Relaxed point defects in Si2ON2 (Cmc21)

Each is one defect in a periodic cell, named by the atoms that it adds and removes. Nearby atoms may have rearranged, and its site needn't be the most stable one. Unless it was free, the lattice is the bulk crystal's, which may come from another functional.

Sn in place of one Si atom (N32O16Si31Sn, charge +2), loosely relaxed in r2SCAN:
80
Lattice="8.8851 -5.5014 0 -8.8851 -5.5014 0 0 -5.5014 -9.7122" pbc="T T T"
O 4.435 -12.449 -9.67
Si 7.134 -10.091 -9.678
Si 2.885 -7.328 -9.696
Si 1.501 -10.082 -9.614
O -0.052 -9.749 -9.608
O -4.461 -12.439 -9.527
O -0.32 -14.957 -9.185
N -1.929 -11.664 -8.975
N 6.891 -11.631 -8.962
N -2.562 -8.894 -8.96
N 6.118 -8.912 -8.972
N 1.926 -11.632 -8.945
N 2.441 -8.828 -8.915
N -6.767 -11.458 -8.819
N -6.022 -10.092 -8.788
Si 1.607 -11.943 -7.279
Si -1.533 -11.823 -7.302
Si -2.816 -9.07 -7.258
Si 5.948 -9.031 -7.264
Si -1.605 -6.282 -7.296
Si -5.904 -9.369 -7.178
Si 2.838 -9.099 -7.242
Si 1.533 -6.345 -7.205
O 0.026 -12.249 -7.092
O -0.034 -6.674 -7.146
O 4.398 -9.397 -6.951
O -4.332 -9.484 -6.83
N 1.957 -10.411 -6.553
N -1.801 -10.28 -6.56
N -6.36 -7.757 -6.629
N -2.528 -13.013 -6.547
N 6.937 -10.265 -6.545
N 2.434 -7.609 -6.498
N -2.503 -7.534 -6.542
N 1.94 -4.927 -6.361
Si 1.615 -10.258 -4.878
Si -1.494 -10.146 -4.87
Si -6.013 -7.567 -4.916
Si -2.876 -7.421 -4.874
Si 2.893 -7.448 -4.869
Si 6.013 -7.353 -4.869
Si -1.617 -4.638 -4.863
Si 1.518 -4.747 -4.746
O 0.078 -9.853 -4.565
O -4.466 -7.21 -4.624
O 4.433 -7.017 -4.603
O -0.039 -4.395 -4.513
N 1.923 -11.83 -4.206
N 2.613 -9.002 -4.195
N -1.923 -11.638 -4.108
N -2.416 -8.902 -4.114
N 6.373 -8.873 -4.125
N -2.027 -6.138 -4.108
N -6.397 -9.034 -4.025
N 1.886 -6.292 -4.042
Si 2.953 -9.166 -2.557
Si -2.801 -9.055 -2.454
Si -7.313 -6.461 -2.529
Si -2.839 -3.502 -2.454
Si 1.429 -6.469 -2.449
Si -1.691 -6.275 -2.44
Si 7.352 -6.292 -2.44
Si 2.97 -3.65 -2.387
O 0.015 -12.201 -2.194
O -4.358 -9.468 -2.18
O 4.477 -9.27 -2.148
O -0.109 -6.579 -2.121
N 1.982 -10.412 -1.959
N -1.859 -10.27 -1.671
N -2.539 -7.545 -1.678
N 6.428 -7.52 -1.685
N -2.013 -4.779 -1.684
N -6.43 -7.672 -1.638
N 2.306 -7.747 -1.591
N 2.236 -5.106 -1.494
Si 2.989 -6.585 -0.463
Sn 1.378 -9.547 -0.305
Si -2.917 -7.371 -0.008
Si -1.644 -4.641 -0.021
Si -2.852 -1.882 -0.033

Sn in place of one Si atom (N32O16Si31Sn, charge -2), loosely relaxed in r2SCAN:
80
Lattice="8.8851 -5.5014 0 -8.8851 -5.5014 0 0 -5.5014 -9.7122" pbc="T T T"
Si -2.931 -12.929 -9.697
Si -1.598 -10.182 -9.701
O 4.433 -12.558 -9.566
O -4.503 -12.56 -9.499
Si 7.388 -10.17 -9.542
O -0.014 -9.87 -9.482
N 2.56 -14.382 -8.951
N 1.933 -11.687 -9.002
N 6.888 -11.744 -8.983
N -2.531 -8.953 -8.968
N 2.493 -8.948 -9.012
N 1.8 -6.265 -8.979
N -2.566 -14.416 -8.937
N -1.979 -11.689 -8.948
O 8.399 -10.234 -8.1
Si -1.391 -6.134 -7.354
Si -1.576 -11.821 -7.282
Si 1.581 -11.838 -7.323
Si -5.973 -9.083 -7.316
Si 2.841 -9.055 -7.335
Si -2.819 -9.011 -7.268
Si 1.534 -6.331 -7.311
Si 5.984 -9.07 -7.249
O 0.003 -12.156 -7.08
O 4.4 -9.341 -7.064
O -4.397 -9.358 -7.007
O 0.04 -6.771 -6.808
N 2.513 -13.07 -6.568
N -6.876 -10.336 -6.553
N 1.934 -10.316 -6.584
N 2.526 -7.551 -6.575
N -2.477 -13.059 -6.503
N -1.92 -10.304 -6.525
N -2.408 -7.522 -6.55
N 6.693 -10.373 -6.402
Si 1.607 -10.182 -4.898
Si -1.543 -10.147 -4.85
Si -5.99 -7.452 -4.91
Si -2.823 -7.403 -4.902
Si 2.898 -7.414 -4.916
Si 1.572 -4.691 -4.909
Si 6.046 -7.394 -4.832
Si -1.614 -4.68 -4.842
O -0.011 -4.377 -4.696
O 0.04 -9.844 -4.619
O -4.42 -7.139 -4.645
O 4.465 -7.064 -4.622
N 1.939 -11.729 -4.205
N 2.572 -8.938 -4.19
N -1.933 -11.646 -4.077
N -6.396 -8.951 -4.137
N -2.449 -8.906 -4.087
N 6.441 -8.891 -4.071
N -1.961 -6.171 -4.056
N 1.946 -6.198 -4.133
Si 2.914 -9.094 -2.505
Si -7.279 -6.338 -2.52
Si 1.568 -6.348 -2.465
Si 2.872 -3.589 -2.465
Si -2.846 -9.089 -2.408
Si -1.59 -6.341 -2.407
Si 7.325 -6.286 -2.388
Si -2.823 -3.555 -2.42
O 0.024 -12.129 -2.223
O -4.439 -9.412 -2.238
O 4.489 -9.347 -2.21
O -0.006 -6.659 -2.19
N 2.036 -10.36 -1.895
N -6.4 -7.592 -1.724
N 2.477 -7.598 -1.717
N 6.434 -7.57 -1.668
N -1.943 -4.824 -1.662
N 1.937 -4.833 -1.713
N -1.962 -10.315 -1.608
N -2.516 -7.568 -1.649
Sn 1.028 -9.959 -0.109
Si 2.874 -7.426 -0.038
Si 1.563 -4.678 -0.037
Si -2.886 -1.935 -0.012
Si 2.795 -1.891 -0.031

Sn in place of one Si atom (N32O16Si31Sn, charge -4), loosely relaxed in r2SCAN:
80
Lattice="8.8851 -5.5014 0 -8.8851 -5.5014 0 0 -5.5014 -9.7122" pbc="T T T"
Si -1.562 -10.275 -9.684
Si -2.82 -7.512 -9.69
Si 2.781 -7.294 -9.709
O -4.485 -12.474 -9.559
O 4.519 -12.599 -9.502
Si 7.387 -10.248 -9.547
O 0.02 -9.931 -9.463
N 6.147 -9.031 -9.079
N 2.586 -14.37 -8.971
N 2.086 -11.613 -8.986
N 2.552 -8.902 -9.011
N 1.78 -6.232 -8.974
N -1.94 -11.792 -8.95
N -2.504 -9.05 -8.95
N -1.911 -6.34 -8.936
O 7.879 -9.945 -7.8
Si -5.986 -9.074 -7.354
Si 1.527 -6.278 -7.362
Si -1.496 -11.918 -7.295
Si 1.697 -11.781 -7.327
Si 6.21 -9.24 -7.332
Si -2.83 -9.127 -7.258
Si 2.959 -8.985 -7.336
Si -1.512 -6.175 -7.259
O 0.11 -12.073 -7.117
O 4.52 -9.171 -7.072
O -4.413 -9.416 -6.999
O 0.009 -6.635 -6.827
N -6.924 -10.277 -6.557
N 2.058 -10.273 -6.567
N 2.495 -7.511 -6.566
N -2.258 -13.226 -6.505
N 2.557 -13.043 -6.55
N -1.945 -10.43 -6.527
N -2.382 -7.663 -6.52
N -2.5 -5.113 -6.235
Si -1.535 -10.238 -4.863
Si 1.651 -10.129 -4.898
Si -2.831 -7.493 -4.884
Si 6.102 -7.508 -4.888
Si -6.011 -7.411 -4.88
Si 2.931 -7.365 -4.939
Si 1.524 -4.653 -4.923
Si -1.696 -4.798 -4.808
O 0.047 -9.861 -4.701
O 4.531 -7.085 -4.737
O -0.087 -4.441 -4.729
O -4.42 -7.213 -4.606
N 2.577 -8.866 -4.176
N -1.891 -11.757 -4.112
N 1.994 -11.642 -4.142
N -2.462 -9.012 -4.097
N -6.507 -8.881 -4.118
N 2.027 -6.12 -4.14
N 6.399 -8.982 -4.035
N -1.946 -6.294 -4.016
Si 2.888 -9.037 -2.481
Si 1.665 -6.27 -2.47
Si 2.824 -3.478 -2.455
Si -2.871 -9.159 -2.418
Si -1.533 -6.415 -2.389
Si 7.296 -6.371 -2.409
Si -7.333 -6.213 -2.438
Si -2.862 -3.651 -2.388
O -0.002 -12.177 -2.252
O -4.488 -9.33 -2.284
O 0.079 -6.587 -2.28
O 4.441 -9.477 -2.189
N 1.784 -10.148 -1.889
N 2.693 -7.455 -1.766
N -2.071 -10.438 -1.66
N 6.438 -7.67 -1.652
N -2.462 -7.644 -1.666
N -6.401 -7.476 -1.708
N 1.939 -4.749 -1.699
N -1.943 -4.906 -1.64
Sn 0.624 -9.072 -0.392
Si -2.956 -7.498 -0.012
Si 2.941 -7.42 -0.023
Si 1.629 -4.635 -0.01

Sn in place of one Si atom (N32O16Si31Sn, charge -3, atomic moments summing to 0.5 μB), loosely relaxed in r2SCAN:
80
Lattice="8.8851 -5.5014 0 -8.8851 -5.5014 0 0 -5.5014 -9.7122" pbc="T T T"
Si -1.588 -10.253 -9.682
Si -2.83 -7.488 -9.7
O 4.521 -12.502 -9.58
Si 7.317 -10.216 -9.559
O -4.529 -12.445 -9.537
O -0.007 -9.916 -9.454
N 6.121 -8.999 -9.088
N 2.732 -14.372 -8.961
N -1.956 -11.777 -8.953
N -7.135 -11.655 -8.997
N 2.043 -11.632 -9.002
N 2.493 -8.868 -9.016
N -2.537 -9.026 -8.949
N -1.934 -6.312 -8.936
O 7.882 -9.921 -7.857
Si -1.499 -11.908 -7.297
Si 1.682 -11.791 -7.332
Si 6.193 -9.214 -7.334
Si -5.923 -9.061 -7.322
Si 2.94 -8.986 -7.349
Si 1.526 -6.262 -7.341
Si -1.528 -6.164 -7.263
Si -2.809 -9.11 -7.246
O 0.103 -12.111 -7.117
O 4.5 -9.187 -7.098
O -4.378 -9.424 -6.919
O 0.007 -6.607 -6.852
N 2.585 -13.034 -6.564
N -6.91 -10.264 -6.565
N 2.032 -10.268 -6.59
N 2.495 -7.497 -6.586
N -2.293 -13.2 -6.511
N -1.909 -10.407 -6.533
N -2.37 -7.638 -6.518
N -2.478 -5.08 -6.243
Si -1.53 -10.223 -4.86
Si 1.644 -10.138 -4.917
Si -2.811 -7.474 -4.877
Si 6.086 -7.486 -4.885
Si -5.98 -7.423 -4.895
Si 2.914 -7.368 -4.939
Si 1.527 -4.651 -4.92
Si -1.685 -4.772 -4.809
O 0.052 -9.866 -4.674
O 4.508 -7.078 -4.726
O -0.077 -4.413 -4.738
O -4.4 -7.195 -4.599
N 1.992 -11.665 -4.191
N 2.57 -8.878 -4.185
N -1.913 -11.73 -4.104
N -2.45 -8.992 -4.09
N -6.473 -8.897 -4.129
N 1.979 -6.143 -4.134
N 6.407 -8.958 -4.041
N -1.919 -6.274 -4.017
Si 2.895 -9.051 -2.494
Si -7.309 -6.27 -2.512
Si 1.609 -6.304 -2.456
Si 2.831 -3.522 -2.461
Si -2.875 -9.143 -2.417
Si -1.555 -6.403 -2.377
Si 7.31 -6.35 -2.411
Si -2.844 -3.619 -2.394
O 0.014 -12.162 -2.274
O -4.485 -9.381 -2.273
O 4.458 -9.41 -2.192
O 0.043 -6.665 -2.174
N 1.89 -10.248 -1.906
N -2.518 -7.616 -1.669
N -6.409 -7.513 -1.723
N 2.581 -7.518 -1.729
N 1.913 -4.773 -1.706
N -2.028 -10.399 -1.645
N 6.465 -7.646 -1.65
N -1.947 -4.886 -1.642
Sn 0.89 -9.656 -0.155
Si -2.992 -7.463 -0.014
Si 2.962 -7.401 -0.029
Si 1.592 -4.636 -0.018
Si 2.756 -1.783 -0.023

Sn in place of one Si atom (N32O16Si31Sn, charge -1, atomic moments summing to 0.7 μB), loosely relaxed in r2SCAN:
80
Lattice="8.8851 -5.5014 0 -8.8851 -5.5014 0 0 -5.5014 -9.7122" pbc="T T T"
Si -3.026 -12.866 -9.689
Si -1.564 -10.182 -9.681
Si -2.836 -7.414 -9.698
O 4.484 -12.526 -9.607
O -4.577 -12.423 -9.527
Si 7.123 -10.083 -9.542
O 0.021 -9.903 -9.445
N 2.679 -14.417 -8.964
N 1.963 -11.734 -8.997
N 2.547 -8.989 -9.003
N 1.725 -6.329 -8.992
N -2.005 -11.683 -8.932
N 6.877 -11.666 -8.894
N -2.475 -8.923 -8.926
N 6.008 -8.908 -8.939
O -0.441 -15.073 -8.754
Si 1.585 -11.883 -7.326
Si -1.562 -11.837 -7.274
Si -5.956 -9.12 -7.32
Si 2.817 -9.089 -7.309
Si 1.503 -6.345 -7.328
Si -2.839 -9.079 -7.247
Si 5.901 -9.039 -7.225
Si -1.616 -6.286 -7.237
O 0.006 -12.198 -7.081
O -4.393 -9.449 -6.967
O 4.357 -9.363 -6.873
O -0.058 -6.59 -6.917
N 2.534 -13.109 -6.573
N -6.911 -10.353 -6.578
N 1.904 -10.353 -6.587
N 2.437 -7.581 -6.57
N -2.499 -13.045 -6.497
N -1.885 -10.311 -6.503
N 6.817 -10.302 -6.483
N -2.503 -7.567 -6.491
Si 1.61 -10.217 -4.898
Si -6.005 -7.498 -4.911
Si 2.886 -7.444 -4.922
Si -1.584 -4.652 -4.853
Si 1.579 -4.727 -4.912
Si -1.523 -10.144 -4.826
Si -2.865 -7.415 -4.822
Si 6.041 -7.372 -4.82
O 0.008 -4.388 -4.67
O 0.054 -9.84 -4.585
O -4.449 -7.154 -4.584
O 4.452 -7.069 -4.641
N 1.907 -11.782 -4.231
N 2.599 -8.979 -4.203
N -6.372 -9.005 -4.145
N -2.431 -8.901 -4.051
N 6.482 -8.864 -4.074
N 1.931 -6.238 -4.139
N -1.986 -6.143 -4.067
N -1.942 -11.625 -4.038
Si 2.992 -9.108 -2.532
Si -7.223 -6.381 -2.54
Si 1.562 -6.399 -2.465
Si 2.872 -3.652 -2.466
Si -2.861 -9.064 -2.386
Si -1.591 -6.327 -2.402
Si 7.376 -6.253 -2.365
Si -2.745 -3.517 -2.408
O 0.072 -12.039 -2.208
O -4.431 -9.457 -2.228
O 4.568 -9.247 -2.211
O -0.02 -6.701 -2.212
N 2.261 -10.464 -1.921
N -6.427 -7.669 -1.725
N 2.487 -7.643 -1.722
N 1.947 -4.892 -1.706
N -1.931 -10.268 -1.564
N -2.557 -7.536 -1.636
N 6.54 -7.547 -1.621
N -1.902 -4.806 -1.647
Sn 1.202 -10.003 -0.19
Si 2.926 -7.449 -0.049
Si 1.597 -4.723 -0.026
Si 2.766 -1.923 -0.037

Sn in place of one Si atom (N32O16Si31Sn, charge +1, atomic moments summing to 0.7 μB), loosely relaxed in r2SCAN:
80
Lattice="8.8851 -5.5014 0 -8.8851 -5.5014 0 0 -5.5014 -9.7122" pbc="T T T"
Si -5.936 -12.741 -9.706
Si 7.167 -10.318 -9.665
O 4.324 -12.637 -9.585
Si 1.496 -9.971 -9.646
O -0.077 -9.708 -9.608
O -4.349 -12.575 -9.547
O -0.189 -15.867 -9.215
N -2.512 -14.466 -8.96
N -1.858 -11.72 -8.974
N 1.967 -11.5 -8.967
N 6.666 -11.757 -8.892
N -2.621 -9.009 -8.943
N 2.405 -8.712 -8.923
N -6.082 -10.059 -8.821
N -6.544 -11.398 -8.735
Si -1.502 -11.869 -7.294
Si 1.648 -11.852 -7.303
Si 6.019 -9.091 -7.284
Si 2.852 -9.015 -7.267
Si -1.618 -6.374 -7.298
Si -5.95 -9.293 -7.211
Si -2.854 -9.144 -7.236
O -0.024 -6.727 -7.197
Si 1.53 -6.29 -7.227
O 0.077 -12.212 -7.097
O 4.426 -9.352 -7.084
O -4.39 -9.502 -6.826
N 2.557 -13.16 -6.629
N 1.978 -10.328 -6.556
N -2.455 -13.09 -6.535
N -1.861 -10.362 -6.538
N 6.92 -10.359 -6.524
N -2.472 -7.634 -6.503
N 2.458 -7.537 -6.497
N 1.837 -4.815 -6.413
Si -1.517 -10.21 -4.855
Si 1.612 -10.175 -4.879
Si -6.014 -7.46 -4.898
Si -2.863 -7.481 -4.85
Si 2.89 -7.381 -4.866
Si 6.017 -7.417 -4.871
Si -1.629 -4.692 -4.851
Si 1.491 -4.636 -4.784
O 0.044 -9.844 -4.612
O -4.443 -7.182 -4.614
O 4.453 -7.011 -4.634
O -0.073 -4.34 -4.499
N 1.957 -11.707 -4.154
N 2.565 -8.915 -4.178
N -1.911 -11.716 -4.102
N -2.458 -8.981 -4.097
N 6.314 -8.951 -4.122
N -1.969 -6.212 -4.102
N 1.908 -6.161 -4.114
N -6.431 -8.926 -4.038
Si 2.878 -9.097 -2.514
Si -7.35 -6.28 -2.456
Si 1.512 -6.316 -2.507
Si -2.804 -9.115 -2.43
Si 7.319 -6.386 -2.425
Si -1.616 -6.325 -2.437
Si -2.913 -3.597 -2.45
Si 2.942 -3.506 -2.393
O -0.004 -12.245 -2.214
O -4.393 -9.365 -2.165
O 4.412 -9.41 -2.166
O -0.019 -6.53 -2.142
N 1.799 -10.211 -1.86
N 2.502 -7.516 -1.787
N -1.959 -10.388 -1.654
N -2.402 -7.627 -1.672
N 6.36 -7.61 -1.668
N -2.031 -4.848 -1.679
N -6.392 -7.507 -1.645
N 2.198 -4.939 -1.522
Si 2.993 -6.543 -0.482
Sn 1.156 -9.143 -0.16
Si -2.793 -7.458 -0.012
Si -1.642 -4.687 -0.019
Si -2.962 -2.011 -0.008

Sn in place of one Si atom (N64O32Si63Sn), relaxed in r2SCAN:
160
Lattice="-8.8851 0 9.7122 8.8851 0 9.7122 -8.8851 11.0029 0" pbc="T T T"
N -6.329 7.498 0.739
Si -2.956 1.939 2.443
Si -1.578 4.669 2.413
Si -6.003 7.402 2.426
Si -7.326 10.133 2.462
O -4.434 7.091 2.701
O -8.912 9.892 2.746
N -1.992 0.704 3.169
N 1.965 0.678 3.15
N -2.524 3.447 3.172
N -6.949 6.178 3.175
N -6.392 8.901 3.2
Si -1.586 0.843 4.835
Si 1.568 0.826 4.827
Si -6.012 3.594 4.814
Si -2.876 3.598 4.848
Si -1.571 6.343 4.843
Si -11.763 9.091 4.85
Si -7.318 6.324 4.851
Si -6.014 9.065 4.864
O -0.006 1.151 5.057
O -4.447 3.939 5.087
O -8.887 6.66 5.1
O -4.446 9.406 5.111
N -6.35 2.07 5.532
N -2.49 2.091 5.601
N 2.484 2.067 5.596
N -6.955 4.808 5.6
N -1.943 4.835 5.598
N -6.385 7.556 5.612
N -2.5 7.578 5.605
N -10.845 10.339 5.602
N -6.951 10.318 5.591
Si -5.982 1.94 7.198
Si -2.849 1.94 7.274
Si 2.844 1.918 7.269
Si -7.326 4.658 7.275
Si -1.57 4.69 7.27
Si 1.564 4.676 7.268
Si -11.757 7.43 7.281
Si -6.021 7.413 7.283
Si -2.875 7.429 7.278
Si -10.468 10.183 7.275
Si -7.325 10.172 7.266
Si -1.59 10.188 7.291
O -4.423 1.625 7.506
O 4.417 1.6 7.509
O -8.899 4.33 7.527
O -0.004 4.361 7.516
O -4.446 7.095 7.529
O -8.897 9.845 7.509
N -6.953 0.68 7.789
N -1.944 0.69 8.034
N 1.92 0.679 8.025
N -6.388 3.414 8.033
N -2.467 3.44 8.033
N 2.468 3.423 8.022
N -10.834 6.187 8.037
N -6.956 6.171 8.029
N -1.942 6.194 8.035
N 1.943 6.177 8.024
N -11.395 8.943 8.032
N -6.395 8.932 8.019
N -2.51 8.939 8.037
Si -1.591 0.838 9.711
Si 1.556 0.827 9.7
Sn -7.417 0.899 9.687
Si 7.133 0.883 9.739
Si -5.935 3.647 9.696
Si -2.834 3.612 9.702
Si 2.824 3.586 9.696
Si 5.925 3.611 9.707
Si -10.478 6.332 9.712
Si -7.33 6.329 9.701
Si 1.565 6.317 9.696
Si -1.559 6.351 9.706
Si -14.913 9.016 9.695
Si -11.777 9.091 9.703
Si -6.026 9.08 9.693
Si -2.882 9.083 9.71
O 4.37 4.023 9.921
O -4.381 4.067 9.88
O 0.008 6.715 9.939
O -13.354 9.42 9.93
O -4.455 9.408 9.948
O -0.015 1.16 9.958
O -8.902 6.646 9.961
O -9.187 1.485 10.122
N 2.502 2.063 10.448
N 1.859 4.796 10.445
N -6.395 7.569 10.442
N -6.958 10.316 10.444
N -2.524 2.086 10.468
N 6.115 2.068 10.455
N -6.167 2.178 10.528
N -10.858 4.815 10.457
N -6.932 4.829 10.453
N -1.89 4.833 10.463
N -11.4 7.583 10.463
N -2.501 7.578 10.463
N -15.908 10.13 10.509
N -10.857 10.333 10.465
N -1.962 10.333 10.465
Si 2.83 1.923 12.132
Si -7.314 4.665 12.126
Si -1.571 4.694 12.146
Si 1.546 4.678 12.128
Si -11.754 7.43 12.141
Si -6.019 7.413 12.112
Si -2.877 7.433 12.135
Si -10.46 10.179 12.133
Si -7.329 10.165 12.116
Si -1.595 10.198 12.144
Si -5.945 1.948 12.191
Si -2.848 1.938 12.157
O -8.889 4.336 12.359
O -0.013 4.352 12.426
O -4.448 7.085 12.365
O -8.895 9.811 12.357
O -4.395 1.594 12.511
O 4.38 1.594 12.481
N -1.903 0.696 12.889
N 1.886 0.684 12.861
N -6.38 3.448 12.915
N 2.486 3.447 12.861
N -2.501 3.457 12.895
N -10.815 6.189 12.88
N -6.954 6.181 12.873
N -1.946 6.202 12.896
N -11.398 8.948 12.891
N -6.376 8.93 12.85
N -2.516 8.945 12.887
Si 1.563 0.823 14.543
Si -7.318 6.328 14.547
Si -6.014 9.06 14.521
Si -1.565 0.838 14.571
Si -6.019 3.587 14.58
Si -2.875 3.591 14.569
Si -1.576 6.34 14.571
Si -11.758 9.09 14.567
O 0.003 1.17 14.836
O -4.447 3.908 14.833
O -8.885 6.667 14.806
O -4.453 9.408 14.8
N -6.983 10.275 15.236
N -2.5 2.079 15.319
N -6.953 4.825 15.312
N -1.952 4.831 15.325
N -6.375 7.557 15.294
N -2.498 7.585 15.321
N -10.835 10.333 15.325
Si -7.326 10.134 16.908
Si -2.898 1.936 16.985
Si -1.586 4.672 17
Si -6.015 7.41 16.97
O -4.444 7.097 17.228
O -8.898 9.863 17.242
N -6.406 8.916 17.724
N -1.996 0.686 17.759
N -2.537 3.444 17.753
